Relaxed structures from a DFT study of anatase TiO2 with 1 In for Ti and 1 F for O in 8 formula units; lowest arrangement found, stress-free

They can include metastable forms, forms that only their symmetry keeps from distorting, and reference structures, such as a clean host or a free molecule. Many lattices were held, and may come from another functional. Learned potentials proposed many of the starting structures, and made any amorphous part.

A crystal, started in the anatase structure (InTi7O15F), loosely relaxed in PBEsol with the lattice free:
{"group": "Cmm2", "cell": {"a": 7.568, "b": 7.671, "c": 9.764}, "sites": [["F", "2b", 0, 0.5, 0.7285], ["In", "2b", 0, 0.5, 0.4955], ["O", "2a", 0, 0, 0.2872], ["O", "2a", 0, 0, 0.7261], ["O", "2b", 0, 0.5, 0.2728], ["O", "4c", 0.25, 0.25, 0.2003], ["O", "4c", 0.25, 0.25, 0.7957], ["O", "4d", 0.2375, 0, 0.443], ["O", "4d", 0.2447, 0, 0.0378], ["O", "4e", 0, 0.2384, 0.5618], ["O", "4e", 0, 0.2535, 0.9601], ["Ti", "2a", 0, 0, 0.4948], ["Ti", "4c", 0.25, 0.25, 0.0025], ["Ti", "4d", 0.2494, 0, 0.2397], ["Ti", "4e", 0, 0.2331, 0.7583]]}

A crystal, started in the anatase structure (InTi7O15F), relaxed in PBEsol with the lattice free:
{"group": "Cmm2", "cell": {"a": 7.561, "b": 7.581, "c": 9.957}, "sites": [["F", "2a", 0, 0, 0.7347], ["In", "2b", 0, 0.5, 0.998], ["O", "2a", 0, 0, 0.2132], ["O", "2b", 0, 0.5, 0.2259], ["O", "2b", 0, 0.5, 0.7787], ["O", "4c", 0.25, 0.25, 0.3012], ["O", "4c", 0.25, 0.25, 0.6987], ["O", "4d", 0.2183, 0, 0.9295], ["O", "4d", 0.2369, 0.5, 0.5386], ["O", "4e", 0, 0.2392, 0.4597], ["O", "4e", 0, 0.2436, 0.0615], ["Ti", "2a", 0, 0, 0.0189], ["Ti", "4c", 0.25, 0.25, 0.4974], ["Ti", "4d", 0.2398, 0.5, 0.7352], ["Ti", "4e", 0, 0.2535, 0.2593]]}

A crystal, started in the anatase structure (InTi7O15F), relaxed in r2SCAN+rVV10 with the lattice free:
{"group": "Cmm2", "cell": {"a": 7.564, "b": 7.594, "c": 9.919}, "sites": [["F", "2a", 0, 0, 0.7347], ["In", "2b", 0, 0.5, 0.9985], ["O", "2a", 0, 0, 0.2138], ["O", "2b", 0, 0.5, 0.226], ["O", "2b", 0, 0.5, 0.7786], ["O", "4c", 0.25, 0.25, 0.3003], ["O", "4c", 0.25, 0.25, 0.6995], ["O", "4d", 0.2193, 0, 0.9305], ["O", "4d", 0.2359, 0.5, 0.5383], ["O", "4e", 0, 0.238, 0.46], ["O", "4e", 0, 0.2436, 0.0603], ["Ti", "2a", 0, 0, 0.019], ["Ti", "4c", 0.25, 0.25, 0.4975], ["Ti", "4d", 0.2396, 0.5, 0.7357], ["Ti", "4e", 0, 0.2535, 0.2587]]}

A crystal, started in the anatase structure (InTi7O15F), relaxed in LDA with the lattice free:
{"group": "Cmm2", "cell": {"a": 7.501, "b": 7.524, "c": 9.862}, "sites": [["F", "2a", 0, 0, 0.7366], ["In", "2b", 0, 0.5, 0.9978], ["O", "2a", 0, 0, 0.2134], ["O", "2b", 0, 0.5, 0.2258], ["O", "2b", 0, 0.5, 0.7781], ["O", "4c", 0.25, 0.25, 0.3007], ["O", "4c", 0.25, 0.25, 0.6991], ["O", "4d", 0.2195, 0, 0.9301], ["O", "4d", 0.2377, 0.5, 0.5382], ["O", "4e", 0, 0.2394, 0.4601], ["O", "4e", 0, 0.2436, 0.0608], ["Ti", "2a", 0, 0, 0.0185], ["Ti", "4c", 0.25, 0.25, 0.4974], ["Ti", "4d", 0.2401, 0.5, 0.7354], ["Ti", "4e", 0, 0.2533, 0.2592]]}
